Relaxed surfaces of Pd2Sb3Se (P-3m1)

Miller indices refer to the conventional cell with roughly a = 7.6 Å, c = 5.4 Å. A slab's termination, or an adsorbate's site, needn't be the most stable one. Unless it was free, the lattice is the bulk crystal's, which may come from another functional.

A (0001) slab with H added as an adsorbate (1 H, 8 Pd, 12 Sb and 4 Se atoms), relaxed in r2SCAN with the first 12 atoms held:
25
Lattice="7.7803 0 0 -3.8901 6.7379 0 0 0 22.5795" pbc="T T F"
Sb 1.974 1.14 5.954
Sb 5.806 1.14 5.954
Sb 3.89 4.458 5.954
Se 0 4.492 6.309
Pd 0 0 7.324
Pd 3.89 0.002 7.455
Pd 1.947 3.368 7.455
Pd 5.833 3.368 7.455
Se 3.89 2.246 8.535
Sb 0 2.151 8.895
Sb -2.027 5.662 8.895
Sb 2.027 5.662 8.895
Sb 1.846 1.009 11.158
Sb 5.926 1.013 11.152
Sb 3.883 4.456 11.184
Se -0.002 4.503 11.507
Pd 5.826 3.354 12.649
Pd -0.001 6.734 12.629
Pd 1.95 3.354 12.658
Pd 3.882 6.583 12.722
Se 3.892 2.236 13.79
Sb -0.011 2.149 14.022
Sb -1.895 5.57 14.142
Sb 1.887 5.572 14.152
H -0.056 2.172 15.745

A (0001) slab with H added as an adsorbate (1 H, 8 Pd, 12 Sb and 4 Se atoms), relaxed in r2SCAN with the first 12 atoms held:
25
Lattice="7.7803 0 0 -3.8901 6.7379 0 0 0 22.5795" pbc="T T F"
Sb 1.974 1.14 5.954
Sb 5.806 1.14 5.954
Sb 3.89 4.458 5.954
Se 0 4.492 6.309
Pd 0 0 7.324
Pd 3.89 0.002 7.455
Pd 1.947 3.368 7.455
Pd 5.833 3.368 7.455
Se 3.89 2.246 8.535
Sb 0 2.151 8.895
Sb -2.027 5.662 8.895
Sb 2.027 5.662 8.895
Sb 1.91 1.062 11.069
Sb 5.976 0.956 11.212
Sb 3.93 4.463 11.29
Se -0.014 4.423 11.623
Pd -0.024 6.712 12.63
Pd 1.909 3.274 12.674
Pd 5.832 3.275 12.726
Pd -3.75 6.699 12.705
Se 3.858 2.186 13.816
Sb 1.979 5.591 14.013
H -1.135 2.56 14.232
Sb -1.885 5.551 14.172
Sb 0.515 1.914 14.52

A (0001) slab with O added as an adsorbate (1 O, 8 Pd, 12 Sb and 4 Se atoms), relaxed in r2SCAN with the first 12 atoms held:
25
Lattice="7.7803 0 0 -3.8901 6.7379 0 0 0 22.5795" pbc="T T F"
Sb 1.974 1.14 5.954
Sb 5.806 1.14 5.954
Sb 3.89 4.458 5.954
Se 0 4.492 6.309
Pd 0 0 7.324
Pd 3.89 0.002 7.455
Pd 1.947 3.368 7.455
Pd 5.833 3.368 7.455
Se 3.89 2.246 8.535
Sb 0 2.151 8.895
Sb -2.027 5.662 8.895
Sb 2.027 5.662 8.895
Sb 1.88 1.085 11.18
Sb 5.942 1.064 11.156
Sb 3.892 4.614 11.156
Se 0.051 4.521 11.627
Pd 5.829 3.365 12.506
Pd 3.907 0.043 12.694
Pd 1.99 3.363 12.694
Pd 0.01 0.006 12.757
Se 4.01 2.315 13.75
Sb 1.943 5.614 14.159
Sb 0.37 2.063 14.43
Sb -1.918 6.027 14.43
O 1.703 0.983 15.466

A (0001) slab with O added as an adsorbate (1 O, 8 Pd, 12 Sb and 4 Se atoms), relaxed in r2SCAN with the first 12 atoms held:
25
Lattice="7.7803 0 0 -3.8901 6.7379 0 0 0 22.5795" pbc="T T F"
Sb 1.974 1.14 5.954
Sb 5.806 1.14 5.954
Sb 3.89 4.458 5.954
Se 0 4.492 6.309
Pd 0 0 7.324
Pd 3.89 0.002 7.455
Pd 1.947 3.368 7.455
Pd 5.833 3.368 7.455
Se 3.89 2.246 8.535
Sb 0 2.151 8.895
Sb -2.027 5.662 8.895
Sb 2.027 5.662 8.895
Sb 3.89 4.477 11.002
Sb 5.698 1.066 11.219
Sb 1.657 1.078 11.293
Se -0.062 4.593 11.639
Pd 3.832 0.102 12.741
Pd 5.755 3.425 12.666
Pd 1.948 3.482 12.67
Pd 3.669 6.49 12.707
Se 3.842 2.313 13.848
Sb -0.04 2.132 13.883
Sb 1.733 5.61 14.288
Sb -2.661 5.19 14.595
O -1.071 6.232 14.559

A (0001) slab with O added as an adsorbate (1 O, 8 Pd, 12 Sb and 4 Se atoms), relaxed in r2SCAN with the first 12 atoms held:
25
Lattice="7.7803 0 0 -3.8901 6.7379 0 0 0 22.5795" pbc="T T F"
Sb 1.974 1.14 5.954
Sb 5.806 1.14 5.954
Sb 3.89 4.458 5.954
Se 0 4.492 6.309
Pd 0 0 7.324
Pd 3.89 0.002 7.455
Pd 1.947 3.368 7.455
Pd 5.833 3.368 7.455
Se 3.89 2.246 8.535
Sb 0 2.151 8.895
Sb -2.027 5.662 8.895
Sb 2.027 5.662 8.895
Sb 1.82 1.118 11.126
Sb 3.832 4.602 11.126
Sb 5.887 1.093 11.177
Se -0.022 4.505 11.54
Pd 1.924 3.381 12.637
Pd 3.856 0.032 12.65
Pd 7.727 0.031 12.736
Pd 5.791 3.382 12.65
Se 3.857 2.265 13.808
Sb -0.046 2.303 14.125
Sb 1.872 5.627 14.125
Sb -1.986 5.638 14.173
O -1.786 5.523 15.981

A (0001) slab (8 Pd, 12 Sb and 4 Se atoms), relaxed in r2SCAN with the first 12 atoms held:
24
Lattice="7.7803 0 0 -3.8901 6.7379 0 0 0 22.5795" pbc="T T F"
Sb 1.974 1.14 5.954
Sb 5.806 1.14 5.954
Sb 3.89 4.458 5.954
Se 0 4.492 6.309
Pd 0 0 7.324
Pd 3.89 0.002 7.455
Pd 1.947 3.368 7.455
Pd 5.833 3.368 7.455
Se 3.89 2.246 8.535
Sb 0 2.151 8.895
Sb -2.027 5.662 8.895
Sb 2.027 5.662 8.895
Sb 1.873 1.081 11.186
Sb 5.921 1.085 11.176
Sb 3.9 4.585 11.176
Se 0.013 4.5 11.533
Pd 3.902 0.004 12.618
Pd -1.93 3.377 12.615
Pd 1.955 3.378 12.618
Pd 0.001 0 12.735
Se 3.904 2.254 13.772
Sb 0.009 2.282 14.114
Sb -1.91 5.605 14.114
Sb 1.925 5.603 14.127
